Relaxed surfaces of NdOsSi (P4/nmm)

Miller indices refer to the conventional cell with roughly a = 4.2 Å, c = 7.0 Å. A slab's termination, or an adsorbate's site, needn't be the most stable one. Unless it was free, the lattice is the bulk crystal's, which may come from another functional.

A (001) slab (4 Nd, 4 Os and 4 Si atoms), relaxed in r2SCAN+rVV10:
12
Lattice="4.1997 0 0 0 4.1997 0 0 0 26.9836" pbc="T T F"
Nd 3.15 3.15 7.826
Si 1.05 1.05 8.811
Os 3.15 1.05 10.017
Os 1.05 3.15 10.017
Si 3.15 3.15 11.237
Nd 1.05 1.05 12.289
Nd 3.15 3.15 14.694
Si 1.05 1.05 15.747
Os 3.15 1.05 16.966
Os 1.05 3.15 16.966
Si 3.15 3.15 18.172
Nd 1.05 1.05 19.157

A (201) slab (12 Nd, 12 Os and 12 Si atoms), relaxed in r2SCAN+rVV10:
36
Lattice="4.1997 0 0 0 14.5642 0 0 0 28.2864" pbc="T T F"
Si 3.15 5.508 7.681
Os 1.05 6.392 8.337
Nd 3.15 8.322 8.451
Nd 1.05 3.621 9.19
Si 3.15 11.432 9.893
Os 3.15 5.568 10.178
Os 1.05 12.471 10.377
Nd 3.15 14.382 10.401
Si 1.05 6.643 10.69
Nd 1.05 9.803 11.541
Si 3.15 3.54 11.571
Os 1.05 4.631 12.044
Os 3.15 11.988 12.335
Si 1.05 13.119 12.7
Nd 3.15 6.779 12.909
Nd 1.05 1.777 13.201
Si 3.15 10.148 13.863
Os 3.15 3.895 13.992
Os 1.05 11.291 14.294
Si 1.05 5.038 14.423
Nd 3.15 13.409 15.085
Nd 1.05 8.406 15.377
Si 3.15 2.067 15.586
Os 1.05 3.197 15.951
Os 3.15 10.555 16.243
Nd 3.15 5.383 16.745
Si 1.05 11.646 16.715
Si 3.15 8.542 17.596
Nd 1.05 0.804 17.886
Os 3.15 2.715 17.91
Os 1.05 9.617 18.109
Si 1.05 3.753 18.394
Nd 3.15 11.565 19.096
Nd 1.05 6.864 19.836
Os 3.15 8.794 19.949
Si 1.05 9.677 20.606

A (103) slab (12 Nd, 12 Os and 12 Si atoms), relaxed in r2SCAN+rVV10:
36
Lattice="4.1997 0 0 0 14.4 0 0 0 28.8358" pbc="T T F"
Si 3.15 0.321 8.056
Nd 1.05 12.332 8.105
Os 1.05 0.618 9.139
Si 3.15 10.809 9.893
Nd 1.05 8.489 10.01
Os 3.15 13.25 10.077
Nd 3.15 2.002 10.447
Os 1.05 11.337 10.953
Si 1.05 13.75 11.145
Si 3.15 7.119 11.893
Nd 1.05 4.827 11.952
Os 3.15 9.52 11.952
Os 1.05 7.683 12.961
Si 1.05 10.081 13.039
Nd 3.15 12.42 12.964
Nd 1.05 1.15 13.814
Si 3.15 3.429 13.796
Os 3.15 5.836 13.934
Os 1.05 3.995 14.902
Si 1.05 6.402 15.04
Nd 3.15 8.68 15.022
Si 3.15 14.15 15.796
Os 3.15 2.148 15.875
Nd 1.05 11.811 15.872
Os 1.05 0.311 16.883
Si 1.05 2.711 16.942
Nd 3.15 5.004 16.884
Si 3.15 10.481 17.691
Os 3.15 12.894 17.882
Nd 1.05 7.829 18.389
Nd 3.15 1.342 18.826
Os 1.05 10.981 18.759
Si 1.05 13.422 18.943
Os 3.15 9.212 19.697
Nd 3.15 11.899 20.731
Si 1.05 9.51 20.78

A (113) slab (12 Nd, 12 Os and 12 Si atoms), relaxed in r2SCAN+rVV10:
36
Lattice="5.9393 0 0 2.9697 11.3133 0 0 0 26.3777" pbc="T T F"
Nd 5.939 2.249 7.805
Si 2.97 2.494 8.655
Os 1.564 4.426 8.836
Os 4.376 4.426 8.836
Si 2.97 6.343 8.787
Nd 5.939 6.826 9.172
Nd 5.939 10.823 9.645
Si 5.939 0.074 10.467
Os 1.488 1.963 10.481
Os 4.451 1.963 10.481
Si 5.939 3.913 10.607
Nd 2.97 8.393 11.299
Nd 2.97 4.504 11.385
Si 5.939 8.995 12.198
Os 4.461 10.913 12.304
Os 7.417 10.913 12.304
Si 2.97 1.515 12.378
Nd 5.939 2.151 13.169
Nd 5.939 6.065 13.209
Si 2.97 6.701 14
Os 4.448 8.616 14.074
Os 7.431 8.616 14.074
Si 2.97 10.534 14.18
Nd 2.97 3.712 14.993
Nd 5.939 11.136 15.078
Si 5.939 4.302 15.771
Os 4.452 6.252 15.897
Os 7.427 6.252 15.897
Si 5.939 8.142 15.91
Nd 2.97 8.706 16.733
Nd 5.939 1.39 17.206
Os 1.564 3.789 17.542
Os 4.376 3.789 17.542
Si 2.97 1.873 17.591
Si 2.97 5.722 17.723
Nd 5.939 5.967 18.572

A (313) slab (18 Nd, 18 Os and 18 Si atoms), relaxed in r2SCAN+rVV10:
54
Lattice="8.1399 0 0 -2.1668 13.1028 0 0 0 25.9532" pbc="T T F"
Si 1.488 11.79 7.788
Os 4.252 1.025 8.095
Nd 1.508 0.858 8.38
Nd 6.257 2.975 8.414
Si 1.498 7.598 8.986
Os 2.178 9.896 9.056
Os 3.411 3.187 9.232
Si 4.47 5.303 9.24
Nd 4.025 12.19 9.254
Nd -0.59 9.999 9.472
Si 1.167 3.534 10.096
Os 2.313 5.685 10.105
Os 1.167 12.372 10.181
Nd 4.1 8.104 10.38
Si 4.477 1.389 10.468
Nd -0.763 5.94 10.66
Si -0.994 12.642 11.218
Os 2.229 1.721 11.335
Os 1.19 8.268 11.289
Si 2.196 10.504 11.371
Nd 7.33 1.868 11.831
Nd 4.163 3.988 12.05
Si -1.007 8.593 12.282
Os 1.097 4.206 12.427
Os 0.022 10.781 12.388
Si 2.167 6.371 12.455
Nd 5.122 10.958 12.815
Nd 1.962 13.098 13.139
Si 7.085 4.581 13.498
Os 0.015 6.747 13.526
Os 1.09 0.172 13.565
Si 2.119 2.36 13.671
Nd 5.089 6.965 13.903
Nd 1.922 9.084 14.122
Si 7.055 0.448 14.582
Os -1.117 9.232 14.619
Os -0.078 2.685 14.664
Si -0.061 11.414 14.735
Nd 1.875 5.013 15.293
Si 4.774 9.564 15.485
Nd 5.151 2.849 15.573
Os 6.939 5.268 15.849
Os 5.918 11.683 15.772
Si -0.055 7.419 15.857
Nd 1.702 0.953 16.481
Si 4.782 5.65 16.713
Os 5.841 7.766 16.721
Nd 3.06 11.866 16.7
Os 7.073 1.057 16.898
Si -0.386 3.355 16.967
Nd 2.995 7.978 17.539
Nd -0.396 10.095 17.573
Os 5 9.927 17.858
Si 5.597 12.266 18.165

A (212) slab (14 Nd, 14 Os and 14 Si atoms), relaxed in r2SCAN+rVV10:
42
Lattice="8.1399 0 0 -2.1668 9.1375 0 0 0 26.2678" pbc="T T F"
Os 6.456 0.285 7.968
Nd 0.185 2.444 8.078
Si 3.617 7.12 8.059
Nd 3.715 0.403 8.326
Si 6.611 4.922 8.517
Os 5.576 2.813 8.841
Os 4.452 5.36 9.378
Nd 6.233 7.836 9.421
Si 3.318 3.214 9.668
Nd 1.385 5.667 9.942
Si 6.564 1.073 10.217
Os 3.299 8.024 10.272
Os 4.365 1.533 11.106
Si 1.158 8.5 11.316
Nd 6.318 3.917 11.435
Nd 1.348 1.739 11.645
Si 4.319 6.312 11.641
Os 3.264 4.143 11.899
Os 2.168 6.782 12.699
Si 1.122 4.61 12.924
Nd 4.114 9.133 13.051
Nd -0.836 7.086 13.217
Si 4.323 2.472 13.343
Os 3.278 0.3 13.569
Os 2.181 2.939 14.369
Si 1.126 0.77 14.627
Nd 4.097 5.343 14.623
Nd 7.268 3.165 14.833
Si 2.121 7.72 14.952
Os 1.08 5.549 15.162
Os -0.02 8.196 15.996
Si -1.119 6.009 16.051
Nd 4.06 1.415 16.326
Si 2.127 3.868 16.6
Nd 5.186 8.384 16.847
Os 0.994 1.722 16.89
Os -0.131 4.269 17.427
Si 6.975 2.16 17.751
Nd 1.73 6.679 17.942
Nd 5.26 4.638 18.19
Si -0.339 9.099 18.209
Os -1.011 6.797 18.3

A (102) slab (10 Nd, 10 Os and 10 Si atoms), relaxed in r2SCAN+rVV10:
30
Lattice="4.1997 0 0 0 10.9165 0 0 0 29.4654" pbc="T T F"
Si 3.15 1.632 7.991
Nd 1.05 10.21 8.468
Os 1.05 2.121 9.002
Nd 3.15 3.697 10.064
Os 3.15 0.556 10.247
Si 3.15 9.052 10.522
Nd 1.05 6.8 11.027
Si 1.05 1.249 11.213
Os 1.05 9.757 11.463
Os 3.15 8.129 12.771
Si 3.15 5.742 13.116
Nd 3.15 0.242 13.245
Nd 1.05 3.481 13.549
Si 1.05 8.875 13.742
Os 1.05 6.498 14.092
Os 3.15 4.854 15.373
Si 3.15 2.478 15.724
Nd 3.15 7.871 15.916
Nd 1.05 0.193 16.221
Si 1.05 5.61 16.35
Os 1.05 3.223 16.694
Os 3.15 1.595 18.003
Si 3.15 10.104 18.253
Nd 3.15 4.552 18.438
Si 1.05 2.3 18.943
Os 1.05 10.796 19.218
Nd 1.05 7.655 19.401
Os 3.15 9.231 20.464
Nd 3.15 1.143 20.997
Si 1.05 9.72 21.474

A (223) slab (18 Nd, 18 Os and 18 Si atoms), relaxed in r2SCAN+rVV10:
54
Lattice="5.9393 0 0 2.9697 16.5484 0 0 0 26.7217" pbc="T T F"
Si 5.939 0.558 7.928
Nd 2.97 1.161 8.134
Nd 5.939 12.904 8.271
Os 4.377 15.301 8.592
Os 7.502 15.301 8.592
Si 2.97 13.413 9.043
Si 2.97 7.784 9.076
Nd 5.939 3.489 9.414
Nd 5.94 8.411 9.382
Os 1.57 5.964 9.709
Os 4.37 5.964 9.709
Si 2.97 4.045 10.167
Si 5.939 15.31 10.434
Nd 2.97 10.712 10.799
Os 4.459 13.403 10.912
Os 7.42 13.403 10.912
Nd 2.97 16.139 10.973
Si 5.939 11.561 11.447
Si 5.939 6.124 11.526
Os 1.48 4.256 12.073
Os 4.46 4.256 12.073
Nd 2.97 6.973 12.068
Nd 2.97 1.627 12.182
Si 5.939 2.46 12.739
Si 2.97 13.581 12.829
Nd 5.939 9.061 13.325
Os 4.451 11.752 13.361
Os 7.428 11.752 13.361
Nd 5.94 14.443 13.397
Si 2.97 9.924 13.893
Si 2.97 4.496 13.982
Nd 5.939 5.329 14.539
Os 1.49 2.7 14.648
Os 4.449 2.7 14.648
Nd 2.97 16.531 14.654
Si 2.97 0.832 15.196
Si 5.939 11.943 15.275
Nd 2.97 7.365 15.749
Os 4.458 10.102 15.81
Os 7.42 10.102 15.809
Nd 2.97 12.792 15.922
Si 5.939 8.195 16.288
Si 5.939 2.911 16.554
Os 1.4 0.992 17.012
Os 4.539 0.992 17.012
Nd 2.97 3.467 17.307
Nd 5.939 15.093 17.34
Si 2.969 15.721 17.646
Si 2.97 10.091 17.679
Os 1.562 8.204 18.13
Os 4.377 8.204 18.13
Nd 5.939 10.6 18.451
Nd 5.939 5.795 18.587
Si 2.97 6.398 18.794

A (110) slab (20 Nd, 20 Os and 20 Si atoms), relaxed in r2SCAN+rVV10:
60
Lattice="5.9393 0 0 0 13.9455 0 0 0 30.3683" pbc="T T F"
Os 1.485 0 8.034
Os 4.454 0 8.034
Nd 0 2.186 9.136
Nd 2.97 11.76 9.136
Nd 2.97 4.863 9.215
Nd 0 9.082 9.215
Si 2.97 1.311 9.349
Si 0 12.635 9.349
Si 0 5.622 9.376
Si 2.97 8.323 9.376
Os 1.485 6.973 10.633
Os 4.454 6.973 10.633
Os 1.485 0 10.78
Os 4.454 0 10.78
Si 2.97 5.726 12.174
Si 0 8.22 12.174
Si 0 1.234 12.261
Nd 2.97 2.248 12.269
Nd 0 4.658 12.273
Nd 2.97 9.288 12.273
Nd 0 11.697 12.269
Si 2.97 12.711 12.261
Os 1.485 6.973 13.614
Os 4.454 6.973 13.614
Os 1.485 0 13.747
Os 4.454 0 13.747
Nd 2.97 4.734 15.148
Si 0 5.771 15.128
Si 2.97 8.175 15.128
Nd 0 9.212 15.148
Si 2.97 1.202 15.24
Nd 0 2.239 15.22
Nd 2.97 11.707 15.22
Si 0 12.743 15.24
Os 1.485 6.973 16.622
Os 4.454 6.973 16.622
Os 1.485 0 16.754
Os 4.454 0 16.754
Nd 2.97 2.315 18.096
Nd 0 4.725 18.099
Si 2.97 5.738 18.108
Si 0 8.207 18.108
Nd 2.97 9.221 18.099
Nd 0 11.63 18.096
Si 0 1.247 18.194
Si 2.97 12.698 18.194
Os 1.485 6.973 19.589
Os 4.454 6.973 19.589
Os 1.485 0 19.735
Os 4.454 0 19.735
Si 2.97 1.35 20.992
Si 0 5.662 21.019
Si 2.97 8.284 21.019
Si 0 12.595 20.992
Nd 0 2.109 21.153
Nd 2.97 4.787 21.232
Nd 0 9.159 21.232
Nd 2.97 11.836 21.153
Os 1.485 6.973 22.335
Os 4.454 6.973 22.335
